Relaxed structures: P-3m1 MgCl2(0001) on Pna21 ZnGeN2(100)

6 cells of MgCl2(0001) on 2 of ZnGeN2(100), with [1-100] along [010]; the film is strained by +2.5% and −4.4% in the plane and +0.8% along its normal. The learned potential PET-MAD placed the film on the substrate, for up to three pairs of terminations. DFT then relaxed up to 6 Å on each side of the interface, with the rest of the substrate held and the rest of the film rigid, and the same atoms of each slab alone.

The interface (48 Cl, 28 Ge, 24 Mg, 56 N and 28 Zn atoms), relaxed in r2SCAN+rVV10:
184
Lattice="0 6.4198 0 -10.3639 0 0 0 0 53.76" pbc="T T F"
N -9.808 5.563 6.657
N -4.626 5.563 6.657
N -9.627 2.501 6.913
N -4.445 2.501 6.913
Zn -7.953 5.635 6.947
Zn -2.772 5.635 6.947
Ge -7.895 2.46 7.15
Ge -2.713 2.46 7.15
N -7.012 3.975 7.5
N -1.83 3.975 7.5
Ge -10.319 4.108 7.535
Ge -5.137 4.108 7.535
Zn -10.361 0.76 7.551
Zn -5.179 0.76 7.551
N -7.189 0.903 7.748
N -2.007 0.903 7.748
N -9.819 4.095 9.391
N -4.637 4.095 9.391
Zn -7.794 4.026 9.533
Zn -2.612 4.026 9.533
N -9.63 0.711 9.583
N -4.448 0.711 9.583
Ge -7.783 0.788 9.566
Ge -2.601 0.788 9.566
Ge -10.341 5.604 10.338
Ge -5.159 5.604 10.338
N -7.029 5.7 10.294
N -1.847 5.7 10.294
Zn -10.355 2.415 10.372
Zn -5.173 2.415 10.372
N -7.209 2.316 10.456
N -2.027 2.316 10.456
N -9.803 5.519 12.122
N -4.621 5.519 12.122
Ge -7.773 2.406 12.234
Ge -2.591 2.406 12.234
Zn -7.769 5.623 12.199
Zn -2.587 5.623 12.199
N -9.633 2.501 12.292
N -4.451 2.501 12.292
N -7.042 3.919 13.012
N -1.86 3.919 13.012
Zn -10.36 0.797 13.105
Zn -5.178 0.797 13.105
Ge -5.182 4.014 13.07
Ge 0 4.014 13.07
N -7.212 0.901 13.182
N -2.03 0.901 13.182
N -9.803 4.111 14.841
N -4.621 4.111 14.841
Zn -7.769 4.007 14.919
Zn -2.587 4.007 14.919
N -9.633 0.709 15.011
N -4.451 0.709 15.011
Ge -7.773 0.804 14.953
Ge -2.591 0.804 14.953
N -7.042 5.711 15.732
N -1.86 5.711 15.732
Zn -10.36 2.413 15.824
Zn -5.178 2.413 15.824
Ge -5.182 5.616 15.79
Ge 0 5.616 15.79
N -7.212 2.309 15.902
N -2.03 2.309 15.902
N -9.803 5.519 17.561
N -4.621 5.519 17.561
Zn -7.769 5.623 17.638
Zn -2.587 5.623 17.638
Ge -7.773 2.406 17.673
Ge -2.591 2.406 17.673
N -9.633 2.501 17.731
N -4.451 2.501 17.731
Zn -10.36 0.797 18.544
Zn -5.178 0.797 18.544
N -7.042 3.919 18.451
N -1.86 3.919 18.451
Ge -5.182 4.014 18.509
Ge 0 4.014 18.509
N -7.212 0.901 18.622
N -2.03 0.901 18.622
N -9.801 4.107 20.285
N -4.619 4.108 20.285
Ge -7.755 0.815 20.405
Ge -2.572 0.815 20.404
Zn -7.764 4.008 20.375
Zn -2.582 4.007 20.374
N -9.622 0.716 20.451
N -4.44 0.715 20.45
Zn -5.205 2.395 21.21
Zn -0.021 2.394 21.215
Ge -5.198 5.628 21.183
Ge -0.015 5.627 21.183
N -7.04 5.709 21.158
N -1.857 5.709 21.154
N -7.231 2.325 21.343
N -2.044 2.325 21.341
N -9.779 5.513 22.989
N -4.599 5.513 22.994
Ge -7.733 2.312 23.201
Ge -2.549 2.313 23.196
N -9.61 2.446 23.23
N -4.425 2.447 23.203
Zn -7.769 5.654 23.197
Zn -2.59 5.656 23.186
Ge -5.302 3.957 23.614
Ge -0.123 3.963 23.618
Zn -5.35 0.783 23.802
Zn -0.17 0.773 23.813
N -7.04 3.917 23.817
N -1.862 3.922 23.81
N -7.218 0.854 24.082
N -2.041 0.853 24.078
Cl -10.03 5.624 26.727
Cl -8.326 2.441 26.81
Cl -4.845 2.4 26.794
Cl -1.38 2.434 26.844
Cl -6.55 5.601 26.817
Cl -3.149 5.598 26.799
Mg -8.295 0.301 28.126
Mg -1.406 0.293 28.134
Mg -4.848 0.259 28.215
Mg -10.03 3.48 28.23
Mg -6.583 3.494 28.181
Mg -3.119 3.498 28.195
Cl -10.028 1.327 29.557
Cl -6.584 1.368 29.557
Cl -3.12 1.36 29.566
Cl -8.31 4.605 29.557
Cl -4.851 4.551 29.592
Cl -1.389 4.609 29.563
Cl -8.308 2.517 32.652
Cl -4.854 2.517 32.652
Cl -1.399 2.517 32.652
Cl -10.036 5.727 32.652
Cl -6.581 5.727 32.652
Cl -3.126 5.727 32.652
Mg -8.308 0.389 34.032
Mg -4.854 0.389 34.032
Mg -1.399 0.389 34.032
Mg -10.036 3.599 34.032
Mg -6.581 3.599 34.032
Mg -3.126 3.599 34.032
Cl -10.036 1.471 35.412
Cl -6.581 1.471 35.412
Cl -3.126 1.471 35.412
Cl -8.308 4.681 35.412
Cl -4.854 4.681 35.412
Cl -1.399 4.681 35.412
Cl -8.308 2.517 38.543
Cl -4.854 2.517 38.543
Cl -1.399 2.517 38.543
Cl -10.036 5.727 38.543
Cl -6.581 5.727 38.543
Cl -3.126 5.727 38.543
Mg -8.308 0.389 39.923
Mg -4.854 0.389 39.923
Mg -1.399 0.389 39.923
Mg -10.036 3.599 39.923
Mg -6.581 3.599 39.923
Mg -3.126 3.599 39.923
Cl -10.036 1.471 41.303
Cl -6.581 1.471 41.303
Cl -3.126 1.471 41.303
Cl -8.308 4.681 41.303
Cl -4.854 4.681 41.303
Cl -1.399 4.681 41.303
Cl -8.313 2.61 44.368
Cl -4.858 2.61 44.368
Cl -1.404 2.61 44.368
Cl -10.04 5.82 44.368
Cl -6.585 5.82 44.368
Cl -3.131 5.82 44.368
Mg -8.314 0.484 45.745
Mg -4.859 0.484 45.745
Mg -1.405 0.484 45.745
Mg -10.041 3.694 45.745
Mg -6.587 3.694 45.745
Mg -3.132 3.694 45.745
Cl -10.04 1.565 47.132
Cl -6.585 1.565 47.132
Cl -3.131 1.565 47.132
Cl -8.313 4.775 47.132
Cl -4.858 4.775 47.132
Cl -1.403 4.775 47.132

The strained slab of P-3m1 MgCl2(0001) alone (48 Cl and 24 Mg atoms), relaxed in r2SCAN+rVV10:
72
Lattice="0 6.4198 0 -10.3639 0 0 0 0 33.6" pbc="T T F"
Cl -8.319 2.406 6.638
Cl -4.864 2.406 6.638
Cl -1.409 2.405 6.638
Cl -10.045 5.61 6.639
Cl -6.592 5.614 6.635
Cl -3.138 5.614 6.636
Mg -8.32 0.278 8.025
Mg -4.865 0.278 8.026
Mg -1.409 0.277 8.025
Mg -10.047 3.488 8.028
Mg -6.592 3.489 8.026
Mg -3.137 3.488 8.027
Cl -10.046 1.36 9.406
Cl -6.592 1.359 9.405
Cl -3.136 1.359 9.405
Cl -8.318 4.57 9.406
Cl -4.864 4.571 9.406
Cl -1.409 4.569 9.408
Cl -8.311 2.509 12.486
Cl -4.856 2.509 12.486
Cl -1.401 2.509 12.486
Cl -10.038 5.719 12.486
Cl -6.583 5.719 12.486
Cl -3.129 5.719 12.486
Mg -8.311 0.381 13.866
Mg -4.856 0.381 13.866
Mg -1.401 0.381 13.866
Mg -10.038 3.591 13.866
Mg -6.583 3.591 13.866
Mg -3.129 3.591 13.866
Cl -10.038 1.463 15.245
Cl -6.583 1.463 15.245
Cl -3.129 1.463 15.245
Cl -8.311 4.673 15.245
Cl -4.856 4.673 15.245
Cl -1.401 4.673 15.245
Cl -8.311 2.509 18.377
Cl -4.856 2.509 18.377
Cl -1.401 2.509 18.377
Cl -10.038 5.719 18.377
Cl -6.583 5.719 18.377
Cl -3.129 5.719 18.377
Mg -8.311 0.381 19.756
Mg -4.856 0.381 19.756
Mg -1.401 0.381 19.756
Mg -10.038 3.591 19.756
Mg -6.583 3.591 19.756
Mg -3.129 3.591 19.756
Cl -10.038 1.463 21.136
Cl -6.583 1.463 21.136
Cl -3.129 1.463 21.136
Cl -8.311 4.673 21.136
Cl -4.856 4.673 21.136
Cl -1.401 4.673 21.136
Cl -8.315 2.602 24.202
Cl -4.861 2.602 24.202
Cl -1.406 2.602 24.202
Cl -10.043 5.812 24.202
Cl -6.588 5.812 24.202
Cl -3.133 5.812 24.202
Mg -8.316 0.476 25.578
Mg -4.862 0.476 25.578
Mg -1.407 0.476 25.578
Mg -10.044 3.686 25.578
Mg -6.589 3.686 25.578
Mg -3.135 3.686 25.578
Cl -10.042 1.557 26.965
Cl -6.588 1.557 26.965
Cl -3.133 1.557 26.965
Cl -8.315 4.767 26.965
Cl -4.86 4.767 26.965
Cl -1.406 4.767 26.965
